Computed properties of Fr3Cu2AgSb2 (C2/m)

Fr3Cu2AgSb2 was derived from Fr3Ag3Sb2 (R-3m; itself a constructed crystal) by replacing 66.7% of the Ag by Cu in an ordered pattern.

The geometry is from HSE06 (our DFT code, 480 eV cutoff) under symmetry constraints. Values from r2SCAN (our DFT code), r2SCAN+SOC (our DFT code) and the machine-learned potential PET-MAD-S 1.6 follow a separate relaxation.

Computing times, on virtual CPUs of a shared AMD EPYC server
Method | k-points | One run
HSE06 (our DFT code) | 3×3×3 | 64 s on 2 CPUs
r2SCAN (our DFT code) | 5×5×5 | 2 min on 1 CPU
r2SCAN+SOC (our DFT code) | 5×5×5 | 2.3 min on 4 CPUs
DD-r2SCANH (VASP) | 3×3×3 | not given
PET-MAD-S 1.6 | n/a | under 1 s on 1 CPU
One run is the wall time to compute the 8-atom cell from scratch, at fixed geometry with those k-points, plus any analysis of its bands, orbitals and charges, which differs between methods. One run of DD-r2SCANH (VASP) leaves out the run for its permittivity. Semilocal runs correct the energies, forces and stresses of HSE06 (our DFT code) for a coarse k-mesh, and a single run's time leaves them out.

The crystal is monoclinic (C2/m). Its primitive cell in fractional coordinates:
a, b, c = 6.817, 6.817, 8.402 Å; α, β, γ = 111.77°, 111.77°, 60.64°
Ag 0 0 0.5
Cu 0.5 0 0.5
Cu 0 0.5 0.5
Sb 0.2489 0.2489 0.7196
Sb 0.7511 0.7511 0.2804
Fr 0 0 0
Fr 0.4052 0.4052 0.2368
Fr 0.5948 0.5948 0.7632

At 0 K, PBEsol in our DFT code finds it unstable, with imaginary vibration at the zone centre (down to 26i cm⁻¹).

Property | HSE06 | r2SCAN | r2SCAN+SOC | PET-MAD-S 1.6
Band gap (eV) | 1.75 | 1.37 | 1.37 | n/a
Formation energy (eV/atom) | −0.303 | −0.288 | −0.292 | −0.287
Volume per atom (Å³) | 38.41 | 37.66 | 37.48 | 36.62
Bulk modulus (GPa) | 16 | 17 | n/a | 21
Harmonic-mean electron mass (m_e) | n/a | 0.360 | 0.363 | n/a
Harmonic-mean hole mass (m_e) | n/a | 0.81 | 0.84 | n/a
Shear modulus (GPa) | 5 | 6 | n/a | 6
Debye temperature from elasticity (K) | 90 | 94 | n/a | 95

In HSE06 the gap is indirect. N12 in the program VASP disagrees on the formation energy, giving −0.121 eV/atom. PBEsol in our DFT code disagrees on the formation energy, giving −0.160 eV/atom.